Relaxed structures from a DFT study of Cr on Ga's site at the As core of the 90° Shockley partial in GaAs (F-43m)

They can include metastable forms and reference structures, such as a clean host or a free molecule. Learned potentials proposed many of the starting structures, and made any amorphous part.

The defect in the dipole's cell (As288CrGa287, charge -1, net moment 2 μB), relaxed in r2SCAN:
576
Lattice="19.6274 -19.6999 0.0151 21.968 19.6999 -0.0305 0 0 16.0337" pbc="T T T"
As 22.618 -13.535 0.008
Ga 17.984 -12.716 0.007
As 10.974 -10.267 0.014
As 17.964 -10.255 0.008
As 24.878 -10.229 0.006
Ga 20.286 -9.434 0.008
As 20.329 -6.976 0.012
As 27.208 -6.98 0.015
Ga 29.512 -6.193 0.033
Ga 8.596 -6.115 0.014
Ga 15.704 -6.144 0.003
Ga 22.648 -6.146 0.011
As 8.504 -3.657 0.015
As 15.836 -3.687 0
As 22.777 -3.691 0.014
Ga 3.807 -2.863 0.007
Ga 18.198 -2.872 0.008
Ga 25.097 -2.85 0.004
As 18.541 -0.428 0.009
As 25.439 -0.408 -0.006
Ga 1.098 0.417 0.01
Ga 20.864 0.419 -0.003
As 28.134 2.845 0.01
As 21.142 2.869 0.007
As 14.357 2.998 -0.004
Ga 30.548 3.557 0.029
Ga 16.641 3.744 0.006
Ga 23.474 3.704 0.008
As 30.591 6.068 0.014
As 16.711 6.178 0.007
As 23.582 6.162 0.004
Ga 32.921 6.935 -0.015
Ga 19.004 6.988 0.001
Ga 25.911 6.98 0.008
As 12.129 9.414 -0.012
As 19.023 9.434 -0.002
As 25.945 9.441 -0.002
Ga 14.428 10.202 0.02
Ga 21.319 10.264 -0.008
Ga 28.273 10.26 0.003
As 21.279 12.719 -0.018
As 28.247 12.726 -0.012
Ga 16.683 13.468 -0.021
Ga 23.581 13.546 -0.019
As 29.579 -3.743 0.056
As 3.441 -0.412 0.072
Ga 7.904 0.4 0.058
As 14.403 12.639 0.05
Ga 31.87 -2.97 0.195
Ga 13.889 0.615 0.275
As 32.408 -0.57 0.742
Ga 11.643 0.608 1.307
As 34.708 -0.622 1.753
Ga 12.179 -6.052 1.942
As 12.243 -3.568 1.854
Ga 39.255 0.427 1.936
As 10.965 2.93 1.899
Ga 8.699 7.014 1.949
As 16.963 -16.82 1.991
Ga 19.269 -15.988 2.005
As 19.16 -13.535 2.008
As 26.04 -13.503 1.991
Ga 14.456 -12.754 2.009
Ga 21.467 -12.715 2.009
As 14.461 -10.268 2.006
As 21.436 -10.26 2.011
As 28.304 -10.255 1.995
Ga 30.615 -9.508 2.007
Ga 9.815 -9.394 2.022
Ga 16.796 -9.437 2.014
Ga 23.738 -9.429 2.013
As 30.61 -7.083 2.017
As 16.842 -6.968 2.022
As 23.771 -6.978 2.015
As 9.829 -6.899 2.013
Ga 19.18 -6.154 2.018
Ga 26.075 -6.164 2.014
As 5.024 -3.666 2.02
As 19.311 -3.694 2.027
As 26.166 -3.711 2.016
Ga 35.113 -3.032 1.995
Ga 21.65 -2.858 2.015
Ga 28.466 -2.911 2.037
Ga 14.689 -2.811 1.984
As 28.731 -0.457 1.992
As 21.949 -0.408 2.019
Ga 17.505 0.404 2.041
Ga 24.291 0.433 1.986
As 4.23 2.874 1.996
As 17.717 2.861 2.011
As 24.621 2.879 2.015
Ga 34.119 3.552 1.988
Ga 20.019 3.694 2.014
Ga 26.992 3.681 2.022
Ga 6.485 3.756 1.961
Ga 13.209 3.817 1.974
As 20.128 6.15 2.007
As 27.078 6.149 2.014
As 34.087 6.062 1.984
As 13.267 6.236 2.004
Ga 29.433 6.931 2.024
Ga 15.574 6.976 2.011
Ga 22.435 6.986 2.008
As 15.582 9.41 2.017
As 22.472 9.445 1.999
As 29.462 9.425 2.004
Ga 17.871 10.236 2.003
Ga 24.785 10.276 2
As 17.832 12.683 1.992
As 24.76 12.736 1.99
Ga 20.115 13.524 1.986
Ga 27.078 13.573 1.994
As 20.004 15.976 1.965
Ga 22.281 16.818 1.968
As 21.946 19.274 1.967
Ga 32.894 -6.301 2.095
Ga 7.345 -2.789 2.061
As 15.212 -0.401 2.067
Ga 4.64 0.426 2.062
As 31.674 2.747 2.107
As 32.865 -3.872 2.201
As 7.025 -0.336 2.202
Ga 30.992 0.358 2.465
As 11.757 -0.36 3.64
Ga 35.726 0.413 3.837
Ga 11.194 -2.75 3.915
As 38.098 -0.43 3.896
Ga 9.852 3.802 3.928
As 9.841 6.233 3.946
As 20.427 -16.823 4.009
Ga 22.72 -15.995 4.018
As 15.67 -13.544 4.007
As 22.611 -13.544 4.015
Ga 17.992 -12.719 4.011
Ga 24.903 -12.721 4.011
As 10.979 -10.262 4.021
As 17.969 -10.26 4.014
As 24.862 -10.274 4.014
Ga 27.158 -9.476 4.005
Ga 13.303 -9.389 4.002
Ga 20.288 -9.44 4.015
As 20.329 -6.983 4.018
As 27.158 -7.044 4.016
As 13.325 -6.899 3.984
Ga 29.467 -6.332 4.018
Ga 22.643 -6.152 4.018
Ga 15.683 -6.111 4.025
Ga 8.674 -5.999 4.023
As 29.454 -3.919 4.014
As 36.249 -3.778 4.009
As 22.762 -3.697 4.02
As 15.782 -3.644 4.037
As 8.7 -3.49 4.029
Ga 3.782 -2.874 4.011
Ga 18.167 -2.853 4.03
Ga 25.076 -2.87 4.017
As 3.433 -0.42 4.012
As 25.336 -0.417 4.016
Ga 1.112 0.422 3.984
Ga 27.64 0.401 3.965
As 28.138 2.832 4.044
As 14.282 2.868 3.964
As 21.148 2.871 4.021
As 35.409 2.853 3.969
As 7.567 2.999 3.991
Ga 16.581 3.673 4.008
Ga 23.477 3.709 4.017
Ga 37.742 3.696 3.962
As 16.683 6.126 4.011
As 23.591 6.17 4.011
Ga 32.935 6.942 3.996
Ga 12.134 7.013 4.008
Ga 18.981 6.955 4.01
Ga 25.921 6.998 4.01
As 12.128 9.439 4.014
As 19.012 9.407 4.002
As 25.966 9.467 4.003
Ga 14.44 10.184 4.028
Ga 21.308 10.249 4.003
Ga 28.3 10.304 4
As 21.272 12.705 3.99
As 28.306 12.79 3.992
Ga 16.694 13.474 4.006
Ga 23.572 13.535 3.99
As 23.455 15.989 3.976
Ga 18.858 16.817 3.964
As 18.515 -0.409 4.094
Ga 14.058 0.394 4.056
Ga 20.858 0.42 4.052
Ga 30.563 3.608 4.104
As 30.59 6.098 4.058
As 14.429 12.611 4.053
Ga 31.671 -3.055 4.203
Ga 8.063 0.609 4.29
As 31.135 -0.659 4.753
Ga 10.304 0.599 5.33
As 28.861 -0.616 5.823
As 34.823 -0.478 5.872
Ga 39.25 0.42 5.92
As 10.934 2.923 5.91
As 16.95 -16.825 6.005
Ga 19.261 -15.998 6.015
As 19.154 -13.541 6.02
As 26.037 -13.503 6.029
Ga 14.505 -12.703 6.013
Ga 21.463 -12.723 6.022
As 21.429 -10.266 6.023
As 28.306 -10.259 6.009
As 14.484 -10.234 6.004
Ga 30.609 -9.485 6.035
Ga 9.818 -9.39 6.024
Ga 16.816 -9.423 6.017
Ga 23.731 -9.441 6.017
As 30.605 -7.056 6.043
As 16.858 -6.963 6.015
As 23.758 -6.991 6.024
As 9.829 -6.898 6.026
Ga 19.193 -6.151 6.023
Ga 26.063 -6.198 6.023
Ga 12.178 -6.051 6.009
As 26.131 -3.752 6.029
As 4.996 -3.695 6.01
As 19.324 -3.697 6.024
As 12.232 -3.563 6.009
Ga 28.43 -3.021 6.003
Ga 21.662 -2.862 6.03
Ga 35.088 -2.945 5.986
Ga 7.304 -2.809 6.013
As 21.987 -0.415 6.044
Ga 24.303 0.442 6.036
As 4.222 2.878 6.013
As 17.694 2.86 6.024
As 24.616 2.887 6.027
Ga 13.226 3.711 5.977
Ga 20.011 3.684 6.022
Ga 26.973 3.703 6.017
Ga 34.233 3.688 6.014
Ga 6.489 3.756 6.021
As 20.121 6.144 6.018
As 13.252 6.16 5.998
As 27.073 6.167 6.019
As 34.153 6.153 5.999
Ga 15.556 6.942 6.014
Ga 8.703 7.002 5.969
Ga 22.432 6.977 6.015
Ga 29.415 6.985 6.03
As 15.581 9.379 6.023
As 22.467 9.436 6.009
As 29.454 9.46 6.012
Ga 17.871 10.212 6.007
Ga 24.781 10.263 6.007
As 17.846 12.657 5.997
As 24.748 12.722 5.996
Ga 20.12 13.527 5.993
Ga 27.065 13.55 5.992
As 20.014 15.985 5.973
Ga 22.291 16.827 5.98
As 21.974 19.286 5.961
Ga 32.907 -6.311 6.065
As 32.884 -3.882 6.114
Ga 14.648 -2.782 6.066
As 6.741 -0.399 6.096
Ga 4.457 0.415 6.054
Ga 17.333 0.415 6.095
As 31.909 2.823 6.111
As 14.936 -0.332 6.21
Ga 32.595 0.44 6.336
As 10.193 -0.386 7.641
Ga 10.816 -2.774 7.915
Ga 35.922 0.38 7.87
Ga 9.866 3.771 7.93
As 20.418 -16.824 8.026
Ga 22.71 -15.996 8.028
As 15.674 -13.534 8.022
As 22.616 -13.538 8.027
Ga 17.995 -12.711 8.027
Ga 24.899 -12.676 8.021
As 10.982 -10.249 8.032
As 17.969 -10.249 8.027
As 24.876 -10.233 8.024
Ga 13.316 -9.413 8.013
Ga 20.29 -9.432 8.029
Ga 27.18 -9.432 8.013
As 20.332 -6.973 8.033
As 27.204 -6.986 8.028
As 13.359 -6.94 7.992
Ga 29.51 -6.202 8.044
Ga 8.596 -6.114 8.032
Ga 15.71 -6.138 8.024
Ga 22.65 -6.147 8.033
As 36.245 -3.801 7.968
As 8.502 -3.656 8.033
As 15.842 -3.682 8.022
As 22.779 -3.687 8.039
As 29.565 -3.747 8.038
Ga 3.805 -2.863 8.029
Ga 18.206 -2.867 8.036
Ga 25.103 -2.859 8.038
As 18.555 -0.424 8.041
As 25.512 -0.415 7.976
As 38.222 -0.439 7.955
Ga 1.088 0.416 8.042
Ga 20.886 0.418 8.044
Ga 27.894 0.425 7.97
As 35.437 2.82 8.001
As 7.621 2.881 8.002
As 21.145 2.869 8.031
As 28.185 2.867 7.995
As 14.355 2.998 8.015
Ga 16.639 3.746 8.026
Ga 23.476 3.704 8.033
Ga 37.745 3.705 7.996
As 30.597 6.126 8.021
As 9.834 6.206 7.969
As 16.709 6.18 8.026
As 23.582 6.161 8.025
Ga 12.132 6.982 8
Ga 19.002 6.989 8.021
Ga 25.912 6.977 8.027
Ga 32.94 6.96 8.006
As 12.128 9.414 8.014
As 19.022 9.435 8.019
As 25.946 9.44 8.016
Ga 14.437 10.173 8.025
Ga 21.318 10.266 8.012
Ga 28.271 10.266 8.021
As 14.424 12.6 8.041
As 21.278 12.721 8.003
As 28.245 12.731 8.006
Ga 16.695 13.457 7.991
Ga 23.58 13.548 8.002
As 23.469 16.003 7.992
Ga 18.858 16.798 7.977
As 3.434 -0.412 8.097
Ga 7.901 0.4 8.076
Ga 30.586 3.646 8.057
Ga 31.883 -3.054 8.161
Ga 13.887 0.615 8.294
As 32.466 -0.66 8.534
Ga 11.641 0.608 9.325
As 34.687 -0.627 9.728
As 12.243 -3.567 9.872
As 10.964 2.93 9.916
As 16.961 -16.821 10.027
Ga 19.268 -15.988 10.032
As 19.161 -13.534 10.03
As 26.04 -13.501 10.01
Ga 14.464 -12.746 10.028
Ga 21.468 -12.712 10.03
As 14.467 -10.262 10.025
As 21.442 -10.255 10.03
As 28.302 -10.251 10.015
Ga 30.607 -9.494 10.031
Ga 9.818 -9.39 10.042
Ga 16.802 -9.432 10.034
Ga 23.745 -9.422 10.032
As 30.601 -7.064 10.044
As 16.849 -6.963 10.042
As 23.784 -6.969 10.035
As 9.83 -6.896 10.031
Ga 19.19 -6.148 10.041
Ga 26.09 -6.149 10.032
Ga 12.181 -6.05 9.962
As 5.022 -3.666 10.04
As 26.203 -3.693 10.042
Ga 35.126 -3.039 9.98
Ga 21.675 -2.851 10.049
Ga 28.516 -2.896 10.05
Ga 14.689 -2.81 10.003
As 22.031 -0.406 10.045
As 28.821 -0.44 10.04
Ga 24.415 0.421 10.036
Ga 39.229 0.423 10.001
As 4.23 2.875 10.016
As 17.716 2.865 10.03
As 24.646 2.875 10.027
Ga 34.141 3.565 10.004
Ga 20.02 3.697 10.035
Ga 27.016 3.665 10.038
Ga 6.484 3.757 9.98
Ga 13.207 3.818 9.992
As 27.089 6.139 10.024
As 34.098 6.071 10.003
As 13.266 6.237 10.024
As 20.127 6.153 10.026
Ga 29.435 6.947 10.045
Ga 8.698 7.016 9.969
Ga 15.573 6.978 10.031
Ga 22.435 6.987 10.027
As 15.58 9.412 10.04
As 22.471 9.446 10.018
As 29.462 9.436 10.023
Ga 17.867 10.24 10.023
Ga 24.786 10.275 10.018
As 17.827 12.687 10.017
As 24.759 12.736 10.009
Ga 20.111 13.527 10.008
Ga 27.078 13.572 10.015
As 19.996 15.979 9.995
Ga 22.274 16.82 9.994
As 21.93 19.275 10.006
Ga 32.913 -6.371 10.079
As 32.914 -3.966 10.132
As 19.33 -3.688 10.051
Ga 7.343 -2.789 10.08
As 15.212 -0.399 10.085
Ga 4.639 0.426 10.082
Ga 17.504 0.408 10.062
As 31.692 2.821 10.097
As 7.024 -0.336 10.221
Ga 31.101 0.434 10.169
As 11.755 -0.361 11.655
Ga 11.192 -2.75 11.932
As 38.013 -0.436 11.943
Ga 9.853 3.803 11.945
As 20.431 -16.82 12.032
Ga 22.723 -15.988 12.038
As 15.656 -13.559 12.029
As 22.617 -13.535 12.033
Ga 17.982 -12.726 12.032
Ga 24.909 -12.706 12.029
As 10.981 -10.267 12.039
As 17.969 -10.263 12.033
As 24.877 -10.254 12.033
Ga 13.302 -9.392 12.021
Ga 20.291 -9.437 12.035
Ga 27.173 -9.442 12.025
As 20.344 -6.978 12.038
As 27.188 -6.999 12.037
As 13.326 -6.9 12.001
Ga 29.489 -6.235 12.048
Ga 15.684 -6.111 12.042
Ga 22.662 -6.139 12.041
Ga 8.674 -6.001 12.042
As 36.218 -3.762 12.035
As 22.808 -3.684 12.045
As 8.7 -3.492 12.046
Ga 3.779 -2.874 12.032
Ga 18.171 -2.851 12.045
As 3.432 -0.419 12.033
Ga 1.11 0.422 12.01
Ga 35.577 0.355 11.961
As 35.372 2.818 12.005
As 14.282 2.869 11.98
As 21.157 2.871 12.032
As 7.568 3 12.008
Ga 16.579 3.679 12.027
Ga 23.491 3.703 12.032
Ga 37.711 3.677 11.991
As 16.681 6.133 12.033
As 9.842 6.235 11.964
As 23.596 6.166 12.024
Ga 32.934 6.935 12.02
Ga 12.133 7.019 12.025
Ga 18.979 6.959 12.028
Ga 25.928 6.989 12.025
As 12.126 9.446 12.031
As 19.009 9.412 12.022
As 25.969 9.46 12.017
Ga 21.306 10.251 12.021
Ga 28.302 10.3 12.022
As 21.268 12.707 12.011
As 28.307 12.787 12.012
Ga 16.678 13.489 12.025
Ga 23.569 13.535 12.009
As 23.451 15.989 11.998
Ga 18.832 16.822 11.99
As 29.526 -3.796 12.062
As 15.785 -3.644 12.053
Ga 31.819 -3.075 12.106
Ga 25.135 -2.846 12.061
As 31.906 -0.646 12.149
As 18.53 -0.408 12.103
As 25.509 -0.406 12.071
Ga 14.054 0.395 12.071
Ga 20.882 0.418 12.057
As 28.159 2.85 12.067
Ga 30.559 3.608 12.146
As 30.594 6.098 12.067
Ga 14.438 10.191 12.054
As 14.417 12.616 12.083
Ga 27.892 0.393 12.161
Ga 8.066 0.611 12.306
Ga 10.306 0.6 13.347
Ga 39.22 0.412 13.938
As 10.936 2.924 13.926
As 16.941 -16.829 14.024
Ga 19.254 -15.996 14.032
As 19.155 -13.539 14.037
As 26.04 -13.498 14.046
Ga 14.466 -12.742 14.03
Ga 21.465 -12.714 14.038
As 14.468 -10.261 14.02
As 21.441 -10.255 14.04
As 28.306 -10.252 14.026
Ga 30.605 -9.471 14.047
Ga 9.816 -9.397 14.042
Ga 16.802 -9.439 14.033
Ga 23.746 -9.416 14.034
As 16.853 -6.974 14.03
As 23.793 -6.96 14.044
As 9.828 -6.903 14.043
Ga 19.19 -6.156 14.037
Ga 12.176 -6.054 14.025
Ga 26.105 -6.134 14.046
As 4.998 -3.697 14.026
As 19.327 -3.7 14.035
As 12.231 -3.566 14.024
Ga 21.667 -2.863 14.039
Ga 35.058 -2.915 14.024
Ga 7.305 -2.809 14.029
As 34.53 -0.495 13.991
As 22.002 -0.417 14.045
Ga 24.329 0.43 14.034
As 4.228 2.881 14.029
As 17.696 2.86 14.036
As 24.622 2.882 14.041
Ga 34.121 3.583 14.033
Ga 13.228 3.712 13.993
Ga 20.014 3.684 14.031
Ga 26.979 3.703 14.049
Ga 6.492 3.76 14.037
As 20.123 6.144 14.03
As 34.11 6.083 14.019
As 13.254 6.162 14.012
As 27.075 6.165 14.037
Ga 8.704 7.008 13.984
Ga 15.554 6.953 14.037
Ga 22.435 6.975 14.028
As 22.468 9.434 14.022
As 29.457 9.445 14.033
Ga 17.866 10.222 14.025
Ga 24.783 10.259 14.02
As 17.833 12.667 14.016
As 24.75 12.718 14.011
Ga 20.11 13.53 14.011
Ga 27.066 13.548 14.009
As 19.998 15.987 13.994
Ga 22.278 16.828 13.998
As 21.955 19.287 13.978
As 30.599 -7.041 14.06
Ga 32.892 -6.281 14.098
As 26.246 -3.678 14.06
Ga 14.645 -2.783 14.079
Ga 28.561 -2.821 14.078
As 6.746 -0.399 14.111
As 29.197 -0.433 14.105
Ga 4.465 0.417 14.068
Ga 17.33 0.415 14.098
As 31.792 2.656 14.102
Ga 29.424 6.962 14.055
As 15.574 9.393 14.052
As 32.856 -3.856 14.156
As 14.934 -0.333 14.221
Cr 31.981 0.12 14.371
As 10.196 -0.386 15.657
Ga 10.816 -2.775 15.931
Ga 27.807 0.395 15.947
Ga 35.838 0.364 15.869
Ga 9.868 3.773 15.946
As 20.422 -16.824 16.036
Ga 22.713 -15.993 16.041
As 15.661 -13.544 16.036
Ga 24.9 -12.673 16.037
Ga 13.306 -9.426 16.027
Ga 27.182 -9.427 16.03
As 13.354 -6.949 16.007
As 36.22 -3.792 16
As 38.169 -0.439 15.959
As 35.402 2.807 16.013
As 7.624 2.882 16.017
Ga 37.714 3.695 16.005
As 9.836 6.207 15.983
Ga 12.135 6.983 16.012
As 23.471 16.001 16.001
Ga 18.837 16.803 15.998
